Relaxed structures: Pm-3m YZn(100) on P4/nmm Ba2OTe(001)

2 cells of YZn(100) on 1 of Ba2OTe(001), with [01-1] along [100]; the film is strained by +0.3% and +0.3% in the plane and −0.3% along its normal. The learned potential PET-MAD placed the film on the substrate, for up to three pairs of terminations. DFT then relaxed up to 6 Å on each side of the interface, with the rest of the substrate held and the rest of the film rigid, and the same atoms of each slab alone.

The interface (8 Ba, 4 O, 4 Te, 8 Y and 8 Zn atoms), relaxed in r2SCAN+rVV10:
32
Lattice="5.0417 0 0 0 5.0417 0 0 0 44.8" pbc="T T F"
Ba 0.003 2.524 6.55
Te 2.523 0.003 6.871
O 0.005 2.526 8.93
Ba 5.036 0 9.836
Ba 2.514 2.521 9.831
O 2.521 0 10.712
Te 0 2.521 12.797
Ba 2.521 0 13.151
Ba 0 2.521 16.465
Te 2.521 0 16.819
O 0 2.521 18.904
Ba 0.004 0.004 19.69
Ba 2.523 2.529 19.684
O 2.525 0.008 20.579
Ba 2.531 0.011 23.051
Te 0.011 2.533 23.769
Y 0.011 0.013 26.196
Y 2.532 2.534 26.196
Zn 2.532 0.014 27.786
Zn 0.011 2.535 27.859
Y 0.011 0.014 29.613
Y 2.532 2.535 29.613
Zn 2.532 0.014 31.341
Zn 0.011 2.535 31.341
Y 0.011 0.014 33.112
Y 2.532 2.535 33.112
Zn 2.535 0.016 34.868
Zn 0.014 2.537 34.868
Y 0.01 0.009 36.657
Y 2.531 2.529 36.657
Zn 2.534 0.009 38.246
Zn 0.013 2.53 38.246

The slab of P4/nmm Ba2OTe(001) alone (8 Ba, 4 O and 4 Te atoms), relaxed in r2SCAN+rVV10:
16
Lattice="5.0417 0 0 0 5.0417 0 0 0 30.24" pbc="T T F"
Ba 0.003 2.524 6.861
Te 2.523 0.003 7.182
O 0.005 2.526 9.241
Ba 5.036 0 10.147
Ba 2.514 2.521 10.142
O 2.521 0 11.023
Te 0 2.521 13.108
Ba 2.521 0 13.462
Ba 0 2.521 16.776
Te 2.521 0 17.13
O 0 2.521 19.215
Ba 5.041 0 20.112
Ba 2.52 2.52 20.112
O 2.52 5.04 21.018
Te 5.041 2.518 23.071
Ba 2.521 5.039 23.398

The strained slab of Pm-3m YZn(100) alone (8 Y and 8 Zn atoms), relaxed in r2SCAN+rVV10:
16
Lattice="5.0417 0 0 0 5.0417 0 0 0 25.6" pbc="T T F"
Y 0.014 0.019 6.781
Y 2.535 2.54 6.781
Zn 2.535 0.019 8.386
Zn 0.014 2.541 8.386
Y 0.014 0.019 10.215
Y 2.535 2.54 10.214
Zn 2.534 0.02 11.958
Zn 0.013 2.541 11.958
Y 0.013 0.02 13.729
Y 2.534 2.541 13.729
Zn 2.537 0.022 15.485
Zn 0.016 2.543 15.485
Y 0.012 0.015 17.274
Y 2.533 2.535 17.274
Zn 2.535 0.015 18.863
Zn 0.015 2.536 18.863

The interface (8 Ba, 4 O, 4 Te, 8 Y and 8 Zn atoms), relaxed in r2SCAN+rVV10:
32
Lattice="5.0417 0 0 0 5.0417 0 0 0 44.8" pbc="T T F"
Ba 0.003 2.524 6.653
Te 2.523 0.003 6.974
O 0.005 2.526 9.033
Ba 5.036 0 9.939
Ba 2.514 2.521 9.934
O 2.521 0 10.815
Te 0 2.521 12.9
Ba 2.521 0 13.254
Ba 0 2.521 16.568
Te 2.521 0 16.922
O 0 2.521 19.007
Ba 5.019 0.004 19.894
Ba 2.511 2.527 19.894
O 2.485 0.006 20.774
Te 4.975 2.52 22.82
Ba 2.498 0.027 23.226
Zn 4.784 2.48 25.611
Zn 1.724 4.539 26.222
Y 1.927 2.106 27.638
Y 4.349 4.698 27.633
Zn 1.826 4.625 29.4
Zn 4.47 2.212 29.512
Y 1.903 2.172 31.207
Y 4.424 4.693 31.207
Zn 4.424 2.172 32.979
Zn 1.903 4.693 32.979
Y 1.904 2.171 34.732
Y 4.425 4.691 34.732
Zn 4.425 2.171 36.567
Zn 1.904 4.692 36.567
Y 1.903 2.166 38.191
Y 4.424 4.686 38.191

The strained slab of Pm-3m YZn(100) alone (8 Y and 8 Zn atoms), relaxed in r2SCAN+rVV10:
16
Lattice="5.0417 0 0 0 5.0417 0 0 0 25.6" pbc="T T F"
Zn 4.355 2.161 6.668
Zn 1.836 4.679 6.668
Y 1.835 2.159 8.31
Y 4.356 4.68 8.31
Zn 4.356 2.161 10.12
Zn 1.837 4.684 10.12
Y 1.837 2.163 11.878
Y 4.357 4.684 11.878
Zn 4.357 2.163 13.649
Zn 1.837 4.684 13.649
Y 1.837 2.162 15.402
Y 4.358 4.682 15.402
Zn 4.358 2.162 17.237
Zn 1.837 4.683 17.237
Y 1.837 2.156 18.862
Y 4.358 4.677 18.862
